Relaxed structures from a DFT study of Cl at the (11-21)[1-100] symmetric tilt grain boundary in hcp Ru

They can include metastable forms and reference structures, such as a clean host or a free molecule. Learned potentials proposed many of the starting structures, and made any amorphous part.

A slab (ClRu159, net moment 4.2 μB), relaxed in r2SCAN with the first 28 atoms held:
160
Lattice="9.3673 0 0 -4.6836 8.9433 0 0 0 37.85" pbc="T T F"
Ru 1.324 0.808 16.659
Ru 6.008 0.808 16.659
Ru -1.018 5.279 16.659
Ru 3.666 5.279 16.659
Ru -0.171 2.824 17.26
Ru 4.512 2.824 17.26
Ru -2.513 7.295 17.26
Ru 2.17 7.295 17.26
Ru 3.639 0.375 17.881
Ru 8.323 0.375 17.881
Ru 1.298 4.847 17.881
Ru 5.981 4.847 17.881
Ru 2.342 2.521 18.608
Ru 7.025 2.521 18.608
Ru 0 6.993 18.608
Ru 4.683 6.993 18.608
Ru 1.017 0.392 19.326
Ru 5.701 0.392 19.326
Ru -1.324 4.863 19.326
Ru 3.359 4.863 19.326
Ru 0.151 2.844 19.934
Ru 4.834 2.844 19.934
Ru -2.191 7.316 19.934
Ru 2.492 7.316 19.934
Ru 3.34 0.829 20.549
Ru 8.024 0.829 20.549
Ru 0.998 5.301 20.549
Ru 5.682 5.301 20.549
Ru 6.051 4.059 6.489
Ru -0.972 8.503 6.492
Ru 3.725 8.528 6.487
Ru 6.839 1.617 7.039
Ru 2.17 1.626 7.079
Ru -0.165 6.083 7.121
Ru 4.49 6.114 7.074
Ru -3.293 8.144 7.617
Ru 1.389 8.144 7.606
Ru -0.996 3.686 7.68
Ru 3.758 3.694 7.665
Ru -0.184 1.238 8.223
Ru 4.511 1.207 8.225
Ru -2.532 5.707 8.237
Ru 2.153 5.696 8.218
Ru 1.339 3.268 8.902
Ru 6.032 3.269 8.89
Ru -0.977 7.708 8.912
Ru 3.69 7.739 8.925
Ru 2.142 0.825 9.533
Ru 6.82 0.818 9.542
Ru -0.194 5.28 9.573
Ru 4.495 5.297 9.563
Ru -0.976 2.842 10.202
Ru 3.711 2.844 10.193
Ru -3.313 7.32 10.205
Ru 1.371 7.31 10.192
Ru -0.193 0.408 10.845
Ru 4.492 0.398 10.838
Ru -2.54 4.883 10.843
Ru 2.152 4.881 10.833
Ru 1.368 2.443 11.472
Ru 6.048 2.437 11.502
Ru -0.979 6.906 11.503
Ru 3.708 6.907 11.501
Ru 2.15 0.004 12.134
Ru -0.192 4.467 12.137
Ru 4.491 4.465 12.135
Ru 2.149 8.94 12.128
Ru -0.981 2.03 12.768
Ru 3.708 2.031 12.765
Ru -3.322 6.506 12.77
Ru 1.365 6.503 12.766
Ru 2.145 4.061 13.408
Ru 6.833 4.065 13.413
Ru -0.193 8.534 13.411
Ru 4.491 8.538 13.411
Ru 1.365 1.624 14.062
Ru 6.049 1.62 14.062
Ru -0.975 6.093 14.067
Ru 3.706 6.093 14.066
Ru -0.199 3.649 14.715
Ru 4.486 3.652 14.716
Ru -2.54 8.124 14.716
Ru 2.144 8.124 14.717
Ru 3.703 1.2 15.352
Ru 8.386 1.199 15.354
Ru 1.36 5.67 15.354
Ru 6.043 5.67 15.355
Ru 2.178 3.227 15.994
Ru 6.862 3.226 15.995
Ru -0.164 7.699 15.995
Ru 4.519 7.699 15.996
Ru 2.49 3.248 21.213
Ru 7.174 3.247 21.213
Ru 0.148 7.72 21.212
Ru 4.832 7.719 21.211
Ru 5.646 1.222 21.85
Ru -1.38 5.692 21.849
Ru 3.304 5.693 21.849
Ru 0.961 1.221 21.851
Ru 0.177 3.672 22.487
Ru 4.861 3.672 22.487
Ru -2.164 8.144 22.486
Ru 2.519 8.143 22.487
Ru 3.299 1.641 23.142
Ru 7.982 1.64 23.142
Ru 0.956 6.112 23.142
Ru 5.64 6.112 23.141
Ru 2.517 4.081 23.789
Ru 7.201 4.081 23.788
Ru 0.175 8.553 23.789
Ru 4.86 8.553 23.792
Ru 0.958 2.052 24.435
Ru 5.641 2.053 24.436
Ru -1.384 6.524 24.436
Ru 3.3 6.524 24.436
Ru 2.515 0.02 25.072
Ru 7.2 0.021 25.078
Ru 0.173 4.491 25.075
Ru 4.857 4.493 25.075
Ru 3.3 2.454 25.716
Ru 7.985 2.456 25.715
Ru 0.959 6.927 25.714
Ru 5.642 6.929 25.716
Ru 0.177 0.423 26.35
Ru 4.861 0.425 26.348
Ru -2.166 4.894 26.353
Ru 2.518 4.897 26.352
Ru 0.955 2.87 27.013
Ru 5.637 2.87 27.008
Ru -1.387 7.345 27.007
Ru 3.297 7.338 27.012
Ru 0.176 5.306 27.648
Ru 4.863 5.301 27.65
Ru 2.525 0.839 27.668
Ru 7.208 0.834 27.651
Ru -1.39 3.273 28.306
Ru 3.304 3.291 28.307
Ru -3.734 7.751 28.308
Ru 0.951 7.756 28.295
Ru 0.156 1.249 28.931
Ru 4.848 1.25 28.922
Ru -2.182 5.72 28.924
Ru 2.508 5.711 28.944
Ru 0.976 3.686 29.576
Ru 5.652 3.677 29.633
Ru -1.369 8.144 29.626
Ru 3.317 8.157 29.613
Ru 2.545 1.626 30.187
Ru 7.236 1.683 30.248
Ru 0.195 6.142 30.221
Ru 4.866 6.127 30.234
Ru -1.367 4.092 30.788
Ru 3.286 4.091 30.841
Ru -3.743 8.579 30.787
Ru 0.97 8.556 30.785
Ru 4.893 2.005 31.362
Ru 0.245 2.107 31.398
Ru -2.171 6.492 31.356
Ru 2.535 6.56 31.358
Cl 1.919 3.316 32.748

A slab (Ru160, net moment 4.4 μB), relaxed in r2SCAN with the first 28 atoms held:
160
Lattice="9.3673 0 0 -4.6836 8.9433 0 0 0 37.85" pbc="T T F"
Ru 1.324 0.808 16.659
Ru 6.008 0.808 16.659
Ru -1.018 5.279 16.659
Ru 3.666 5.279 16.659
Ru -0.171 2.824 17.26
Ru 4.512 2.824 17.26
Ru -2.513 7.295 17.26
Ru 2.17 7.295 17.26
Ru 3.639 0.375 17.881
Ru 8.323 0.375 17.881
Ru 1.298 4.847 17.881
Ru 5.981 4.847 17.881
Ru 2.342 2.521 18.608
Ru 7.025 2.521 18.608
Ru 0 6.993 18.608
Ru 4.683 6.993 18.608
Ru 1.017 0.392 19.326
Ru 5.701 0.392 19.326
Ru -1.324 4.863 19.326
Ru 3.359 4.863 19.326
Ru 0.151 2.844 19.934
Ru 4.834 2.844 19.934
Ru -2.191 7.316 19.934
Ru 2.492 7.316 19.934
Ru 3.34 0.829 20.549
Ru 8.024 0.829 20.549
Ru 0.998 5.301 20.549
Ru 5.682 5.301 20.549
Ru 1.373 4.047 6.498
Ru 6.057 4.047 6.498
Ru -0.969 8.519 6.498
Ru 3.715 8.519 6.498
Ru 2.156 1.637 7.054
Ru 6.84 1.637 7.054
Ru -0.186 6.109 7.054
Ru 4.498 6.109 7.054
Ru -0.954 3.682 7.613
Ru 3.73 3.682 7.613
Ru -3.296 8.154 7.613
Ru 1.388 8.154 7.613
Ru -0.179 1.22 8.224
Ru 4.504 1.22 8.224
Ru -2.521 5.691 8.224
Ru 2.163 5.691 8.224
Ru 1.352 3.259 8.922
Ru 6.036 3.259 8.922
Ru -0.99 7.731 8.922
Ru 3.694 7.731 8.922
Ru 2.14 0.817 9.546
Ru 6.824 0.817 9.546
Ru -0.201 5.289 9.546
Ru 4.482 5.289 9.546
Ru -0.976 2.84 10.2
Ru 3.707 2.84 10.2
Ru -3.318 7.312 10.2
Ru 1.366 7.312 10.2
Ru -0.197 0.406 10.841
Ru 4.486 0.406 10.841
Ru -2.539 4.878 10.841
Ru 2.144 4.878 10.841
Ru 1.363 2.434 11.5
Ru 6.047 2.434 11.5
Ru -0.978 6.905 11.5
Ru 3.705 6.905 11.5
Ru -0.194 4.467 12.13
Ru 4.49 4.467 12.13
Ru -2.536 8.939 12.13
Ru 2.148 8.939 12.13
Ru -0.981 2.031 12.766
Ru 3.703 2.031 12.766
Ru -3.322 6.503 12.767
Ru 1.361 6.503 12.767
Ru 2.146 4.063 13.412
Ru 6.83 4.063 13.412
Ru -0.196 8.534 13.412
Ru 4.488 8.534 13.412
Ru 1.364 1.619 14.065
Ru 6.048 1.619 14.066
Ru -0.978 6.091 14.065
Ru 3.706 6.091 14.066
Ru -0.199 3.651 14.716
Ru 4.484 3.651 14.716
Ru -2.541 8.122 14.716
Ru 2.142 8.122 14.716
Ru 3.701 1.198 15.355
Ru 8.385 1.198 15.355
Ru 1.359 5.67 15.355
Ru 6.043 5.67 15.355
Ru 2.177 3.226 15.995
Ru 6.861 3.226 15.995
Ru -0.164 7.698 15.995
Ru 4.519 7.698 15.995
Ru 2.49 3.248 21.212
Ru 7.174 3.248 21.212
Ru 0.148 7.719 21.212
Ru 4.832 7.719 21.212
Ru 0.962 1.221 21.85
Ru 5.645 1.221 21.85
Ru -1.38 5.693 21.85
Ru 3.304 5.693 21.85
Ru 0.177 3.672 22.486
Ru 4.861 3.672 22.486
Ru -2.164 8.143 22.486
Ru 2.519 8.143 22.486
Ru 3.299 1.64 23.141
Ru 7.982 1.64 23.141
Ru 0.957 6.111 23.141
Ru 5.64 6.111 23.141
Ru 2.517 4.081 23.788
Ru 7.201 4.081 23.788
Ru 0.176 8.552 23.788
Ru 4.859 8.552 23.788
Ru 0.957 2.053 24.434
Ru 5.641 2.053 24.435
Ru -1.384 6.524 24.435
Ru 3.299 6.524 24.434
Ru 2.515 0.02 25.076
Ru 7.199 0.02 25.075
Ru 0.173 4.492 25.076
Ru 4.857 4.492 25.076
Ru 3.3 2.455 25.715
Ru 7.984 2.456 25.716
Ru 0.958 6.927 25.715
Ru 5.642 6.927 25.716
Ru 0.177 0.422 26.35
Ru 4.86 0.423 26.351
Ru -2.165 4.894 26.351
Ru 2.519 4.894 26.351
Ru 0.956 2.869 27.008
Ru 5.639 2.869 27.008
Ru -1.387 7.341 27.009
Ru 3.297 7.341 27.008
Ru 2.52 0.831 27.648
Ru 7.203 0.831 27.648
Ru 0.178 5.302 27.649
Ru 4.862 5.302 27.649
Ru -1.389 3.279 28.304
Ru 3.294 3.279 28.303
Ru -3.73 7.75 28.303
Ru 0.953 7.751 28.303
Ru 0.165 1.249 28.924
Ru 4.848 1.251 28.925
Ru -2.178 5.721 28.927
Ru 2.505 5.72 28.926
Ru 0.974 3.681 29.624
Ru 5.659 3.68 29.624
Ru -1.368 8.154 29.624
Ru 3.316 8.152 29.624
Ru 2.539 1.672 30.237
Ru 7.229 1.672 30.237
Ru 0.2 6.144 30.234
Ru 4.883 6.144 30.234
Ru -1.374 4.096 30.796
Ru 3.31 4.096 30.795
Ru -3.719 8.574 30.794
Ru 0.968 8.571 30.793
Ru 0.187 2.038 31.348
Ru 4.87 2.037 31.351
Ru -2.157 6.511 31.351
Ru 2.526 6.509 31.351

A slab (ClRu160, net moment 0.6 μB), relaxed in r2SCAN with the first 28 atoms held:
161
Lattice="9.3673 0 0 -4.6836 8.9433 0 0 0 37.85" pbc="T T F"
Ru 1.324 0.808 16.659
Ru 6.008 0.808 16.659
Ru -1.018 5.279 16.659
Ru 3.666 5.279 16.659
Ru -0.171 2.824 17.26
Ru 4.512 2.824 17.26
Ru -2.513 7.295 17.26
Ru 2.17 7.295 17.26
Ru 3.639 0.375 17.881
Ru 8.323 0.375 17.881
Ru 1.298 4.847 17.881
Ru 5.981 4.847 17.881
Ru 2.342 2.521 18.608
Ru 7.025 2.521 18.608
Ru 0 6.993 18.608
Ru 4.683 6.993 18.608
Ru 1.017 0.392 19.326
Ru 5.701 0.392 19.326
Ru -1.324 4.863 19.326
Ru 3.359 4.863 19.326
Ru 0.151 2.844 19.934
Ru 4.834 2.844 19.934
Ru -2.191 7.316 19.934
Ru 2.492 7.316 19.934
Ru 3.34 0.829 20.549
Ru 8.024 0.829 20.549
Ru 0.998 5.301 20.549
Ru 5.682 5.301 20.549
Ru 1.371 4.048 6.491
Ru 6.055 4.048 6.491
Ru -0.97 8.52 6.491
Ru 3.713 8.52 6.491
Ru 2.156 1.631 7.057
Ru 6.84 1.631 7.057
Ru -0.186 6.103 7.057
Ru 4.498 6.103 7.057
Ru -0.954 3.68 7.615
Ru 3.73 3.68 7.615
Ru -3.295 8.151 7.615
Ru 1.388 8.151 7.615
Ru -0.177 1.22 8.223
Ru 4.507 1.22 8.223
Ru -2.519 5.691 8.223
Ru 2.165 5.691 8.223
Ru 1.351 3.26 8.921
Ru 6.035 3.26 8.921
Ru -0.991 7.732 8.921
Ru 3.693 7.732 8.921
Ru 2.14 0.818 9.547
Ru 6.823 0.818 9.547
Ru -0.202 5.289 9.547
Ru 4.481 5.289 9.547
Ru -0.976 2.84 10.2
Ru 3.707 2.84 10.2
Ru -3.318 7.311 10.2
Ru 1.366 7.312 10.2
Ru -0.197 0.406 10.841
Ru 4.487 0.406 10.841
Ru -2.538 4.878 10.841
Ru 2.145 4.878 10.841
Ru 1.364 2.434 11.499
Ru 6.047 2.434 11.499
Ru -0.978 6.906 11.499
Ru 3.706 6.906 11.499
Ru -0.194 4.467 12.131
Ru 4.49 4.467 12.131
Ru -2.536 8.939 12.131
Ru 2.148 8.939 12.131
Ru -0.981 2.031 12.767
Ru 3.703 2.031 12.767
Ru -3.322 6.503 12.767
Ru 1.361 6.503 12.766
Ru 2.146 4.063 13.412
Ru 6.83 4.063 13.412
Ru -0.196 8.534 13.412
Ru 4.488 8.534 13.412
Ru 1.364 1.62 14.065
Ru 6.048 1.619 14.066
Ru -0.978 6.091 14.066
Ru 3.706 6.091 14.066
Ru -0.199 3.65 14.716
Ru 4.485 3.651 14.716
Ru -2.541 8.122 14.716
Ru 2.143 8.122 14.716
Ru 3.701 1.198 15.355
Ru 8.385 1.198 15.354
Ru 1.359 5.67 15.355
Ru 6.043 5.67 15.354
Ru 2.177 3.226 15.995
Ru 6.861 3.226 15.996
Ru -0.164 7.698 15.995
Ru 4.519 7.698 15.995
Ru 2.49 3.248 21.212
Ru 7.174 3.247 21.212
Ru 0.149 7.719 21.213
Ru 4.832 7.719 21.212
Ru 0.962 1.221 21.849
Ru -1.38 5.692 21.849
Ru 3.304 5.693 21.85
Ru 5.645 1.221 21.85
Ru 0.178 3.672 22.487
Ru 4.861 3.672 22.487
Ru -2.164 8.144 22.487
Ru 2.519 8.144 22.487
Ru 3.298 1.64 23.142
Ru 7.982 1.639 23.141
Ru 0.956 6.113 23.145
Ru 5.64 6.111 23.141
Ru 2.517 4.081 23.788
Ru 7.202 4.08 23.789
Ru 0.174 8.555 23.789
Ru 4.859 8.553 23.789
Ru 0.957 2.052 24.436
Ru 5.641 2.053 24.436
Ru -1.384 6.525 24.434
Ru 3.3 6.524 24.436
Ru 2.515 0.019 25.076
Ru 7.199 0.019 25.074
Ru 0.172 4.488 25.075
Ru 4.857 4.491 25.077
Ru 3.299 2.455 25.715
Ru 7.983 2.454 25.717
Ru 0.958 6.926 25.706
Ru 5.641 6.929 25.715
Ru -2.165 4.894 26.349
Ru 0.178 0.423 26.355
Ru 4.859 0.423 26.357
Ru 2.519 4.896 26.35
Ru 0.959 2.867 27.008
Ru 5.638 2.869 27.012
Ru -1.385 7.34 27.007
Ru 3.295 7.344 27.009
Ru 0.181 5.305 27.65
Ru 2.527 0.829 27.652
Ru 7.198 0.827 27.653
Ru 4.864 5.3 27.65
Ru -1.394 3.277 28.302
Ru 3.297 3.277 28.296
Ru -3.735 7.757 28.307
Ru 0.955 7.753 28.303
Ru 0.153 1.253 28.932
Ru -2.181 5.732 28.919
Ru 2.504 5.722 28.926
Ru 4.863 1.237 28.96
Ru 0.979 3.689 29.623
Ru 5.659 3.689 29.612
Ru -1.372 8.147 29.616
Ru 3.295 8.15 29.63
Ru 2.532 1.661 30.222
Ru 7.229 1.693 30.209
Ru 0.206 6.137 30.217
Ru 4.883 6.15 30.228
Ru -1.37 4.1 30.782
Ru 3.317 4.064 30.78
Ru -3.726 8.572 30.795
Ru 0.936 8.537 30.853
Ru 0.196 2.048 31.363
Ru 4.826 2.097 31.387
Ru -2.161 6.505 31.352
Ru 2.543 6.478 31.363
Cl 5.517 0.572 33.048

A slab (ClRu159, net moment 1.2 μB), relaxed in r2SCAN with the first 28 atoms held:
160
Lattice="9.3673 0 0 -4.6836 8.9433 0 0 0 37.85" pbc="T T F"
Ru 1.324 0.808 16.659
Ru 6.008 0.808 16.659
Ru -1.018 5.279 16.659
Ru 3.666 5.279 16.659
Ru -0.171 2.824 17.26
Ru 4.512 2.824 17.26
Ru -2.513 7.295 17.26
Ru 2.17 7.295 17.26
Ru 3.639 0.375 17.881
Ru 8.323 0.375 17.881
Ru 1.298 4.847 17.881
Ru 5.981 4.847 17.881
Ru 2.342 2.521 18.608
Ru 7.025 2.521 18.608
Ru 0 6.993 18.608
Ru 4.683 6.993 18.608
Ru 1.017 0.392 19.326
Ru 5.701 0.392 19.326
Ru -1.324 4.863 19.326
Ru 3.359 4.863 19.326
Ru 0.151 2.844 19.934
Ru 4.834 2.844 19.934
Ru -2.191 7.316 19.934
Ru 2.492 7.316 19.934
Ru 3.34 0.829 20.549
Ru 8.024 0.829 20.549
Ru 0.998 5.301 20.549
Ru 5.682 5.301 20.549
Ru 6.049 4.068 6.49
Ru -0.972 8.5 6.489
Ru 3.722 8.522 6.487
Ru 6.834 1.616 7.038
Ru 2.162 1.612 7.076
Ru -0.17 6.083 7.121
Ru 4.485 6.11 7.075
Ru -3.297 8.137 7.622
Ru 1.385 8.143 7.603
Ru -0.998 3.682 7.681
Ru 3.749 3.695 7.67
Ru -0.19 1.236 8.229
Ru 4.504 1.204 8.223
Ru -2.532 5.705 8.242
Ru 2.149 5.694 8.22
Ru 1.34 3.264 8.899
Ru 6.028 3.265 8.889
Ru -0.98 7.706 8.915
Ru 3.687 7.735 8.926
Ru 2.137 0.822 9.533
Ru 6.818 0.814 9.539
Ru -0.195 5.275 9.573
Ru 4.493 5.294 9.564
Ru -0.98 2.84 10.204
Ru 3.709 2.842 10.192
Ru -3.316 7.317 10.205
Ru 1.367 7.307 10.194
Ru -0.197 0.407 10.846
Ru 4.489 0.396 10.838
Ru -2.543 4.881 10.843
Ru 2.149 4.879 10.834
Ru 1.366 2.441 11.472
Ru 6.046 2.435 11.501
Ru -0.981 6.904 11.504
Ru 3.705 6.905 11.501
Ru 2.148 0.002 12.134
Ru -0.194 4.465 12.137
Ru 4.489 4.463 12.135
Ru 2.147 8.939 12.128
Ru -0.982 2.029 12.768
Ru 3.706 2.029 12.766
Ru -3.324 6.504 12.771
Ru 1.363 6.502 12.766
Ru 2.144 4.059 13.408
Ru 6.831 4.063 13.413
Ru -0.195 8.532 13.411
Ru 4.489 8.537 13.411
Ru 1.363 1.622 14.062
Ru 6.047 1.618 14.062
Ru -0.977 6.091 14.068
Ru 3.705 6.091 14.067
Ru -0.2 3.648 14.715
Ru 4.484 3.651 14.716
Ru -2.541 8.123 14.716
Ru 2.143 8.123 14.717
Ru 3.702 1.199 15.352
Ru 8.385 1.198 15.354
Ru 1.359 5.669 15.354
Ru 6.042 5.669 15.355
Ru 2.177 3.226 15.994
Ru 6.861 3.226 15.995
Ru -0.165 7.698 15.995
Ru 4.518 7.699 15.996
Ru 2.49 3.248 21.213
Ru 7.174 3.247 21.213
Ru 0.148 7.719 21.212
Ru 4.832 7.719 21.211
Ru 5.646 1.222 21.85
Ru -1.38 5.692 21.849
Ru 3.304 5.693 21.849
Ru 0.961 1.221 21.851
Ru 0.177 3.672 22.487
Ru 4.861 3.672 22.487
Ru -2.164 8.144 22.486
Ru 2.519 8.143 22.488
Ru 3.299 1.641 23.142
Ru 7.982 1.639 23.142
Ru 0.956 6.111 23.141
Ru 5.64 6.112 23.141
Ru 2.517 4.081 23.789
Ru 7.201 4.081 23.788
Ru 0.175 8.553 23.789
Ru 4.86 8.553 23.792
Ru 0.958 2.052 24.434
Ru 5.641 2.053 24.436
Ru -1.384 6.524 24.436
Ru 3.3 6.523 24.436
Ru 2.514 0.019 25.072
Ru 7.2 0.021 25.078
Ru 0.173 4.49 25.075
Ru 4.857 4.493 25.075
Ru 3.3 2.455 25.715
Ru 7.985 2.455 25.715
Ru 0.959 6.927 25.714
Ru 5.642 6.929 25.716
Ru 0.178 0.422 26.349
Ru 4.861 0.425 26.349
Ru -2.166 4.894 26.353
Ru 2.518 4.898 26.352
Ru 0.955 2.87 27.012
Ru 5.638 2.869 27.009
Ru -1.387 7.345 27.006
Ru 3.297 7.337 27.012
Ru 0.175 5.306 27.647
Ru 2.524 0.839 27.667
Ru 7.208 0.833 27.653
Ru 4.863 5.301 27.65
Ru -1.39 3.273 28.306
Ru 3.304 3.291 28.306
Ru -3.734 7.751 28.308
Ru 0.95 7.756 28.294
Ru 4.846 1.248 28.923
Ru 0.156 1.251 28.932
Ru -2.181 5.721 28.923
Ru 2.508 5.711 28.943
Ru 0.976 3.687 29.574
Ru 5.654 3.675 29.636
Ru -1.37 8.144 29.626
Ru 3.32 8.155 29.614
Ru 2.542 1.624 30.184
Ru 0.191 6.142 30.22
Ru 4.873 6.124 30.234
Ru 7.24 1.68 30.251
Ru -1.367 4.09 30.788
Ru 3.287 4.088 30.838
Ru -3.743 8.58 30.787
Ru 0.971 8.55 30.781
Ru 4.89 2.004 31.366
Ru 0.246 2.109 31.398
Ru -2.171 6.491 31.356
Ru 2.533 6.56 31.365
Cl 1.929 3.309 32.749
